Relaxed surfaces of WMn2B4 (Immm)

Miller indices refer to the conventional cell with roughly a = 3.0 Å, b = 3.1 Å, c = 12.8 Å. A slab's termination, or an adsorbate's site, needn't be the most stable one. Unless it was free, the lattice is the bulk crystal's, which may come from another functional.

A (112) slab (20 B, 10 Mn and 5 W atoms, net moment 23.9 μB), relaxed in r2SCAN:
35
Lattice="4.309 0 0 -0.0569 6.7846 0 0 0 23.7574" pbc="T T F"
B 1.145 1.416 7.44
B 0.017 5.218 7.48
Mn 3.242 1.913 7.558
B 0.055 0.115 7.666
W 2.154 6.119 7.892
Mn 1.087 3.443 8.092
B 3.244 4.025 8.066
B 3.346 0.721 9.394
B 2.226 4.533 9.516
Mn 1.155 1.258 9.609
W 0.056 5.402 9.841
Mn 3.319 2.781 10.116
B 2.207 6.268 10.092
B 1.17 3.3 10.269
B 1.226 0.059 11.45
Mn 3.372 0.569 11.608
B 0.116 3.87 11.591
W 2.268 4.734 11.879
Mn 1.221 2.113 12.15
B 0.111 5.597 12.167
B 3.368 2.623 12.307
B 3.366 6.168 13.489
Mn 1.218 6.686 13.641
B 2.329 3.199 13.666
W 0.171 4.065 13.916
Mn 3.439 1.425 14.148
B 2.311 4.934 14.241
B 1.248 1.962 14.363
B 1.293 5.442 15.692
Mn 3.449 6.024 15.665
W 2.383 3.348 15.865
B 0.23 2.567 16.092
Mn 1.351 0.77 16.2
B 3.449 1.266 16.318
B 0.211 4.249 16.277

A (110) slab (40 B, 20 Mn and 10 W atoms, net moment 47.6 μB), relaxed in r2SCAN:
70
Lattice="4.309 0 0 0 12.8674 0 0 0 25.5088" pbc="T T F"
B 0.009 5.587 7.37
B 0.009 7.281 7.37
W 2.155 6.434 7.582
B 3.256 4.565 8.28
B 3.256 8.303 8.28
Mn 3.215 2.426 8.446
Mn 3.215 10.442 8.446
B 1.138 1.914 8.491
Mn 1.077 4.038 8.506
Mn 1.077 8.829 8.506
B 1.138 10.953 8.491
B 0.031 0.873 9.292
B 0.031 11.994 9.292
W 2.179 0 9.508
B 2.225 5.506 9.545
B 2.225 7.361 9.545
W 0.064 6.434 9.603
B 3.338 1.847 10.564
Mn 1.149 2.422 10.605
Mn 3.312 4.034 10.644
B 1.164 4.57 10.635
B 1.164 8.297 10.635
Mn 3.312 8.834 10.644
Mn 1.149 10.445 10.605
B 3.338 11.02 10.564
W 0.102 0 11.61
B 2.261 0.904 11.614
B 2.261 11.963 11.614
B 0.119 5.526 11.736
W 2.281 6.434 11.728
B 0.119 7.341 11.736
B 1.225 1.871 12.722
Mn 3.372 2.401 12.731
Mn 3.372 10.467 12.731
B 1.225 10.996 12.722
Mn 1.221 4.033 12.778
B 3.368 4.562 12.787
B 3.368 8.305 12.787
Mn 1.221 8.834 12.778
W 2.312 0 13.781
B 0.166 0.907 13.773
B 0.166 11.96 13.773
B 2.332 5.53 13.895
W 0.183 6.434 13.898
B 2.332 7.338 13.895
B 3.429 1.863 14.874
Mn 1.281 2.4 14.865
Mn 3.445 4.012 14.904
B 1.255 4.586 14.945
B 1.255 8.281 14.945
Mn 3.445 8.856 14.904
Mn 1.281 10.467 14.865
B 3.429 11.004 14.874
W 0.221 0 15.906
B 2.368 0.927 15.964
W 2.414 6.434 16.001
B 2.368 11.94 15.964
B 0.253 5.561 16.217
B 0.253 7.307 16.217
Mn 3.516 2.395 17.003
B 3.456 4.52 17.018
B 3.456 8.348 17.018
Mn 3.516 10.472 17.003
Mn 1.378 4.008 17.063
Mn 1.378 8.86 17.063
B 1.338 1.869 17.229
B 1.338 10.998 17.229
W 2.439 0 17.926
B 0.275 0.847 18.139
B 0.275 12.02 18.139

A (015) slab (24 B, 12 Mn and 6 W atoms, net moment 32.8 μB), relaxed in r2SCAN:
42
Lattice="3.0064 0 0 1.5032 10.0474 0 0 0 25.5367" pbc="T T F"
B 3.006 7.121 7.41
B 1.503 3.184 7.49
B 1.503 6.5 7.458
Mn 1.503 0.964 7.673
B 3.006 2.541 7.879
W 3.006 4.855 7.918
Mn 1.503 8.616 7.951
B 3.006 9.489 9.3
B 1.503 5.383 9.526
Mn 1.503 3.229 9.705
W 3.006 7.123 9.818
Mn 3.006 0.996 9.909
B 1.503 8.895 10.065
B 3.006 4.75 10.223
B 1.503 1.817 11.329
B 1.503 7.712 11.467
Mn 1.503 5.571 11.655
W 3.006 9.495 11.771
Mn 3.006 3.345 11.923
B 3.006 1.207 12.061
B 3.006 7.105 12.22
B 1.503 4.187 13.316
B 3.006 0.038 13.476
Mn 1.503 7.947 13.613
W 1.503 1.797 13.766
Mn 3.006 5.721 13.882
B 3.006 3.58 14.07
B 3.006 9.475 14.207
B 1.503 6.542 15.314
B 3.006 2.397 15.471
Mn 3.006 0.249 15.628
W 1.503 4.169 15.718
Mn 3.006 8.063 15.832
B 3.006 5.909 16.011
B 1.503 1.803 16.236
Mn 3.006 2.676 17.585
W 1.503 6.437 17.619
B 1.503 8.751 17.658
Mn 1.503 0.281 17.863
B 3.006 8.108 18.047
B 1.503 4.171 18.127
B 3.006 4.792 18.079

A (114) slab (24 B, 12 Mn and 6 W atoms, net moment 30.7 μB), relaxed in r2SCAN:
42
Lattice="4.309 0 0 2.0407 7.7426 0 0 0 24.7089" pbc="T T F"
B 4.303 4.599 7.346
Mn 1.071 2.716 7.378
B 3.264 3.329 7.736
B 4.309 6.182 7.858
W 2.14 5.359 7.995
B 5.404 7.453 8.067
Mn 1.149 0.132 8.385
Mn 3.319 1.539 9.14
B 2.215 3.39 9.148
B 1.172 1.987 9.484
W 4.367 4.147 9.691
B 3.287 6.289 9.821
Mn 5.403 6.741 10.149
B 2.204 4.915 10.155
B 4.419 2.189 10.919
Mn 1.213 0.347 11.03
B 3.372 0.802 11.302
W 2.262 2.942 11.457
B 5.479 5.108 11.618
Mn 3.322 5.537 11.899
B 4.421 3.7 11.966
B 2.327 1.001 12.743
Mn 5.467 6.906 12.81
B 3.31 7.336 13.091
W 4.486 1.759 13.252
B 3.376 3.899 13.407
Mn 1.226 4.354 13.679
B 2.329 2.512 13.79
Mn 3.386 5.703 14.56
B 2.276 7.529 14.554
B 5.502 6.155 14.888
W 2.381 0.555 15.018
B 1.268 2.714 15.225
B 4.533 1.311 15.561
Mn 3.429 3.162 15.569
Mn 1.29 4.569 16.324
B 3.385 4.99 16.642
W 2.34 7.084 16.714
B 4.48 6.261 16.85
B 3.484 1.372 16.973
Mn 1.368 1.985 17.33
B 2.445 0.102 17.363

A (110) slab (40 B, 20 Mn and 10 W atoms, net moment 48.4 μB), relaxed in r2SCAN:
70
Lattice="4.309 0 0 0 12.8674 0 0 0 25.5088" pbc="T T F"
Mn 3.184 8.855 7.437
Mn 1.029 10.446 7.437
B 1.099 8.304 7.456
B 3.253 10.997 7.456
B 4.303 7.183 8.106
B 2.149 12.119 8.106
B 2.158 0.909 8.422
B 0.003 5.525 8.422
W 2.153 6.501 8.542
W 4.307 12.8 8.542
B 1.084 1.882 9.338
B 3.239 4.552 9.338
Mn 3.233 2.396 9.531
Mn 1.079 4.038 9.531
B 3.292 8.29 9.543
B 1.138 11.012 9.543
Mn 1.096 8.859 9.594
Mn 3.251 10.443 9.594
B 0.069 0.924 10.571
B 2.224 5.51 10.571
W 0.053 6.439 10.614
B 2.21 7.335 10.59
B 0.055 11.966 10.59
W 2.208 12.862 10.614
B 3.323 1.861 11.661
Mn 1.166 2.402 11.663
Mn 3.321 4.031 11.663
B 1.169 4.572 11.661
B 1.166 8.302 11.7
Mn 3.305 8.834 11.706
Mn 1.151 10.468 11.706
B 3.321 10.999 11.7
B 2.27 0.908 12.742
B 0.115 5.526 12.742
W 0.114 0 12.754
W 2.268 6.434 12.754
B 0.112 7.341 12.767
B 2.267 11.96 12.767
B 1.216 1.869 13.809
Mn 3.386 2.4 13.803
Mn 1.231 4.034 13.803
B 3.37 4.565 13.809
B 3.368 8.295 13.848
Mn 1.216 8.836 13.846
Mn 3.371 10.465 13.846
B 1.213 11.006 13.848
W 2.329 0.006 14.894
B 0.173 0.901 14.919
B 2.327 5.532 14.919
W 0.174 6.428 14.894
B 2.313 7.358 14.937
B 0.159 11.943 14.937
Mn 1.286 2.425 15.914
Mn 3.441 4.009 15.914
B 3.399 1.856 15.966
B 1.244 4.578 15.966
Mn 3.458 8.829 15.978
Mn 1.304 10.472 15.978
B 1.298 8.316 16.17
B 3.453 10.986 16.17
W 0.229 0.067 16.967
W 2.384 6.366 16.967
B 0.225 7.342 17.087
B 2.379 11.959 17.087
B 2.388 0.749 17.403
B 0.234 5.685 17.403
B 1.283 1.87 18.053
Mn 3.508 2.421 18.072
Mn 1.353 4.013 18.072
B 3.438 4.564 18.053
